Relaxed structures from a DFT study of CH2CHCHCH2O adsorbed on Ru(0001)

They can include metastable forms and reference structures, such as a clean host or a free molecule. Learned potentials proposed many of the starting structures, and made any amorphous part.

A slab (C4H6ORu64), relaxed in rev-vdW-DF2 with the first 32 atoms held:
75
Lattice="10.8425 0 0 -5.4212 9.3898 0 0 0 22.5" pbc="T T F"
Ru 0 1.565 6
Ru 2.711 1.565 6
Ru 5.421 1.565 6
Ru 8.132 1.565 6
Ru -1.355 3.912 6
Ru 1.355 3.912 6
Ru 4.066 3.912 6
Ru 6.777 3.912 6
Ru -2.711 6.26 6
Ru 0 6.26 6
Ru 2.711 6.26 6
Ru 5.421 6.26 6
Ru -4.066 8.607 6
Ru -1.355 8.607 6
Ru 1.355 8.607 6
Ru 4.066 8.607 6
Ru 1.355 0.783 8.138
Ru 4.066 0.783 8.138
Ru 6.777 0.783 8.138
Ru 9.487 0.783 8.138
Ru 0 3.13 8.138
Ru 2.711 3.13 8.138
Ru 5.421 3.13 8.138
Ru 8.132 3.13 8.138
Ru -1.355 5.477 8.138
Ru 1.355 5.477 8.138
Ru 4.066 5.477 8.138
Ru 6.777 5.477 8.138
Ru -2.711 7.825 8.138
Ru 0 7.825 8.138
Ru 2.711 7.825 8.138
Ru 5.421 7.825 8.138
Ru 2.71 6.255 10.248
Ru 5.423 6.253 10.246
Ru 0.006 1.561 10.274
Ru 2.718 1.564 10.271
Ru 5.431 1.563 10.277
Ru 8.144 1.565 10.268
Ru -1.352 3.911 10.267
Ru 1.364 3.91 10.268
Ru 4.079 3.911 10.268
Ru 6.789 3.91 10.271
Ru -2.703 6.248 10.268
Ru 0.006 6.256 10.271
Ru -4.059 8.614 10.263
Ru -1.346 8.604 10.288
Ru 1.369 8.607 10.266
Ru 4.071 8.61 10.271
Ru 1.362 0.811 12.329
Ru 4.085 0.798 12.33
Ru 6.772 0.803 12.327
Ru 9.509 0.805 12.327
Ru 0.004 3.132 12.337
Ru 2.705 3.099 12.322
Ru 5.435 3.104 12.327
Ru 8.136 3.133 12.334
Ru -1.328 5.471 12.331
Ru 1.324 5.458 12.332
Ru -2.675 7.837 12.32
Ru -0.004 7.832 12.324
Ru 5.474 7.817 12.336
Ru 4.054 5.45 12.365
Ru 6.775 5.515 12.358
Ru 2.709 7.838 12.377
O 6.315 6.797 13.99
C 2.966 6.394 14.441
C 4.187 5.627 14.53
C 2.829 7.819 14.545
H 2.031 5.809 14.563
H 4.035 4.606 14.898
H 1.874 8.183 14.938
H 3.695 8.387 14.901
C 5.467 6.268 15.032
H 6.064 5.518 15.576
H 5.254 7.105 15.722

A slab (C4H6ORu64), relaxed in rev-vdW-DF2 with the first 32 atoms held:
75
Lattice="10.8425 0 0 -5.4212 9.3898 0 0 0 22.5" pbc="T T F"
Ru 0 1.565 6
Ru 2.711 1.565 6
Ru 5.421 1.565 6
Ru 8.132 1.565 6
Ru -1.355 3.912 6
Ru 1.355 3.912 6
Ru 4.066 3.912 6
Ru 6.777 3.912 6
Ru -2.711 6.26 6
Ru 0 6.26 6
Ru 2.711 6.26 6
Ru 5.421 6.26 6
Ru -4.066 8.607 6
Ru -1.355 8.607 6
Ru 1.355 8.607 6
Ru 4.066 8.607 6
Ru 1.355 0.783 8.138
Ru 4.066 0.783 8.138
Ru 6.777 0.783 8.138
Ru 9.487 0.783 8.138
Ru 0 3.13 8.138
Ru 2.711 3.13 8.138
Ru 5.421 3.13 8.138
Ru 8.132 3.13 8.138
Ru -1.355 5.477 8.138
Ru 1.355 5.477 8.138
Ru 4.066 5.477 8.138
Ru 6.777 5.477 8.138
Ru -2.711 7.825 8.138
Ru 0 7.825 8.138
Ru 2.711 7.825 8.138
Ru 5.421 7.825 8.138
Ru 0 6.26 10.248
Ru 0.002 1.564 10.274
Ru 2.718 1.563 10.284
Ru 5.426 1.562 10.269
Ru 8.136 1.561 10.272
Ru -1.347 3.909 10.266
Ru 1.358 3.911 10.269
Ru 4.071 3.916 10.264
Ru 6.78 3.91 10.264
Ru -2.707 6.254 10.269
Ru 2.724 6.254 10.267
Ru 5.43 6.256 10.263
Ru -4.065 8.603 10.28
Ru -1.346 8.606 10.264
Ru 1.365 8.602 10.266
Ru 4.078 8.608 10.273
Ru 1.358 0.78 12.335
Ru 4.061 0.79 12.327
Ru 6.789 0.817 12.324
Ru 9.488 0.791 12.333
Ru -0.013 3.112 12.328
Ru 2.708 3.096 12.333
Ru 5.433 3.104 12.322
Ru 8.132 3.13 12.336
Ru -1.387 5.451 12.319
Ru 6.804 5.481 12.324
Ru -2.723 7.825 12.324
Ru 5.444 7.839 12.327
Ru 2.732 7.858 12.336
Ru 1.347 5.459 12.359
Ru 4.069 5.463 12.374
Ru -0.014 7.827 12.372
O 3.967 5.546 14.341
C 1.398 6.955 14.338
H 2.365 7.53 14.396
C 1.526 5.534 14.507
C 0.193 7.726 14.528
H 2.837 3.839 14.744
H 0.33 8.745 14.904
C 2.862 4.946 14.951
H 0.665 5.04 14.979
H -0.654 7.201 14.984
H 2.979 5.055 16.052

A slab (C4H6ORu64), relaxed in rev-vdW-DF2 with the first 32 atoms held:
75
Lattice="10.8425 0 0 -5.4212 9.3898 0 0 0 22.5" pbc="T T F"
Ru 0 1.565 6
Ru 2.711 1.565 6
Ru 5.421 1.565 6
Ru 8.132 1.565 6
Ru -1.355 3.912 6
Ru 1.355 3.912 6
Ru 4.066 3.912 6
Ru 6.777 3.912 6
Ru -2.711 6.26 6
Ru 0 6.26 6
Ru 2.711 6.26 6
Ru 5.421 6.26 6
Ru -4.066 8.607 6
Ru -1.355 8.607 6
Ru 1.355 8.607 6
Ru 4.066 8.607 6
Ru 1.355 0.783 8.138
Ru 4.066 0.783 8.138
Ru 6.777 0.783 8.138
Ru 9.487 0.783 8.138
Ru 0 3.13 8.138
Ru 2.711 3.13 8.138
Ru 5.421 3.13 8.138
Ru 8.132 3.13 8.138
Ru -1.355 5.477 8.138
Ru 1.355 5.477 8.138
Ru 4.066 5.477 8.138
Ru 6.777 5.477 8.138
Ru -2.711 7.825 8.138
Ru 0 7.825 8.138
Ru 2.711 7.825 8.138
Ru 5.421 7.825 8.138
Ru -0.003 1.57 10.254
Ru 2.719 1.563 10.251
Ru 5.434 1.551 10.269
Ru 8.137 1.562 10.252
Ru -1.346 3.904 10.271
Ru 1.366 3.907 10.27
Ru 4.067 3.92 10.266
Ru 6.791 3.912 10.293
Ru -2.703 6.258 10.275
Ru 0.011 6.254 10.271
Ru 2.723 6.252 10.266
Ru 5.433 6.25 10.281
Ru -4.055 8.599 10.264
Ru -1.345 8.6 10.271
Ru 1.363 8.605 10.263
Ru 4.076 8.611 10.259
Ru 4.096 0.819 12.342
Ru 6.804 0.767 12.32
Ru 5.455 3.141 12.32
Ru 8.158 3.128 12.329
Ru -0.007 3.158 12.328
Ru -1.343 5.469 12.335
Ru 1.362 5.468 12.327
Ru 4.066 5.49 12.329
Ru 6.807 5.473 12.336
Ru -2.691 7.789 12.324
Ru 0.006 7.822 12.326
Ru 2.683 7.798 12.32
Ru 9.507 0.727 12.373
Ru 1.387 0.768 12.372
Ru 2.759 3.117 12.355
Ru 5.384 7.814 12.36
O 3.679 2.113 13.989
C 4.811 9.28 14.277
H 5.186 8.218 14.409
C 1.83 0.573 14.529
C 0.442 0.879 14.484
H -3.325 8.911 14.713
H 0.127 1.881 14.805
H 3.894 9.38 14.874
C 2.831 1.588 15.034
H 2.319 2.448 15.501
H 3.498 1.124 15.781

A slab (C4H6ORu64), relaxed in rev-vdW-DF2 with the first 32 atoms held:
75
Lattice="10.8425 0 0 -5.4212 9.3898 0 0 0 22.5" pbc="T T F"
Ru 0 1.565 6
Ru 2.711 1.565 6
Ru 5.421 1.565 6
Ru 8.132 1.565 6
Ru -1.355 3.912 6
Ru 1.355 3.912 6
Ru 4.066 3.912 6
Ru 6.777 3.912 6
Ru -2.711 6.26 6
Ru 0 6.26 6
Ru 2.711 6.26 6
Ru 5.421 6.26 6
Ru -4.066 8.607 6
Ru -1.355 8.607 6
Ru 1.355 8.607 6
Ru 4.066 8.607 6
Ru 1.355 0.783 8.138
Ru 4.066 0.783 8.138
Ru 6.777 0.783 8.138
Ru 9.487 0.783 8.138
Ru 0 3.13 8.138
Ru 2.711 3.13 8.138
Ru 5.421 3.13 8.138
Ru 8.132 3.13 8.138
Ru -1.355 5.477 8.138
Ru 1.355 5.477 8.138
Ru 4.066 5.477 8.138
Ru 6.777 5.477 8.138
Ru -2.711 7.825 8.138
Ru 0 7.825 8.138
Ru 2.711 7.825 8.138
Ru 5.421 7.825 8.138
Ru -2.71 6.253 10.247
Ru 0.01 1.563 10.275
Ru 2.722 1.563 10.27
Ru 5.427 1.56 10.271
Ru 8.138 1.564 10.272
Ru -1.344 3.909 10.262
Ru 1.366 3.909 10.273
Ru 4.072 3.909 10.268
Ru 6.785 3.906 10.267
Ru -0.003 6.262 10.262
Ru 2.717 6.253 10.274
Ru 5.426 6.254 10.271
Ru -4.053 8.605 10.266
Ru -1.349 8.603 10.265
Ru 1.368 8.607 10.259
Ru 4.074 8.596 10.281
Ru 1.349 0.802 12.325
Ru 4.074 0.812 12.322
Ru 6.797 0.807 12.324
Ru 9.498 0.783 12.324
Ru 0.01 3.1 12.323
Ru 2.721 3.12 12.337
Ru 5.423 3.133 12.336
Ru 8.133 3.102 12.324
Ru 1.377 5.458 12.337
Ru 4.084 5.471 12.334
Ru 6.748 5.451 12.33
Ru 2.742 7.835 12.326
Ru 5.412 7.826 12.325
Ru -1.354 5.46 12.364
Ru -2.726 7.83 12.374
Ru 0.051 7.829 12.351
O 0.247 7.686 14.321
H 1.036 5.742 14.446
C -1.129 5.676 14.509
C -2.391 6.366 14.469
C -2.652 7.779 14.548
H -3.275 5.713 14.608
C 0.164 6.398 14.832
H -1.176 4.663 14.929
H -3.64 8.043 14.937
H -1.837 8.419 14.892
H 0.344 6.435 15.929

A slab (C4H6ORu64), relaxed in rev-vdW-DF2 with the first 32 atoms held:
75
Lattice="10.8425 0 0 -5.4212 9.3898 0 0 0 22.5" pbc="T T F"
Ru 0 1.565 6
Ru 2.711 1.565 6
Ru 5.421 1.565 6
Ru 8.132 1.565 6
Ru -1.355 3.912 6
Ru 1.355 3.912 6
Ru 4.066 3.912 6
Ru 6.777 3.912 6
Ru -2.711 6.26 6
Ru 0 6.26 6
Ru 2.711 6.26 6
Ru 5.421 6.26 6
Ru -4.066 8.607 6
Ru -1.355 8.607 6
Ru 1.355 8.607 6
Ru 4.066 8.607 6
Ru 1.355 0.783 8.138
Ru 4.066 0.783 8.138
Ru 6.777 0.783 8.138
Ru 9.487 0.783 8.138
Ru 0 3.13 8.138
Ru 2.711 3.13 8.138
Ru 5.421 3.13 8.138
Ru 8.132 3.13 8.138
Ru -1.355 5.477 8.138
Ru 1.355 5.477 8.138
Ru 4.066 5.477 8.138
Ru 6.777 5.477 8.138
Ru -2.711 7.825 8.138
Ru 0 7.825 8.138
Ru 2.711 7.825 8.138
Ru 5.421 7.825 8.138
Ru 5.427 1.545 10.25
Ru 5.427 6.257 10.249
Ru 0.005 1.563 10.261
Ru 2.72 1.562 10.266
Ru 8.134 1.559 10.258
Ru -1.353 3.908 10.273
Ru 1.363 3.907 10.282
Ru 4.066 3.906 10.275
Ru 6.788 3.906 10.262
Ru -2.696 6.253 10.266
Ru 0.006 6.256 10.279
Ru 2.711 6.254 10.27
Ru -4.059 8.601 10.273
Ru -1.357 8.604 10.272
Ru 1.366 8.599 10.281
Ru 4.074 8.601 10.279
Ru 4.045 0.748 12.323
Ru 6.784 0.732 12.335
Ru 1.361 0.797 12.332
Ru 9.504 0.771 12.32
Ru 0.02 3.124 12.331
Ru 2.683 3.117 12.332
Ru 5.405 3.107 12.341
Ru -1.335 5.492 12.328
Ru 1.357 5.473 12.332
Ru 6.729 5.497 12.346
Ru -2.692 7.833 12.329
Ru -0.003 7.822 12.333
Ru 2.705 7.834 12.33
Ru 5.425 7.86 12.324
Ru 8.157 3.134 12.376
Ru 4.109 5.479 12.362
O 5.432 5.621 14.02
C 6.78 2.534 14.403
H 6.76 1.424 14.497
C 8.07 3.146 14.544
C 5.493 3.181 14.509
H 4.698 2.513 14.862
H 8.871 2.503 14.924
H 8.107 4.17 14.929
C 5.379 4.599 15.037
H 4.415 4.718 15.557
H 6.189 4.827 15.755
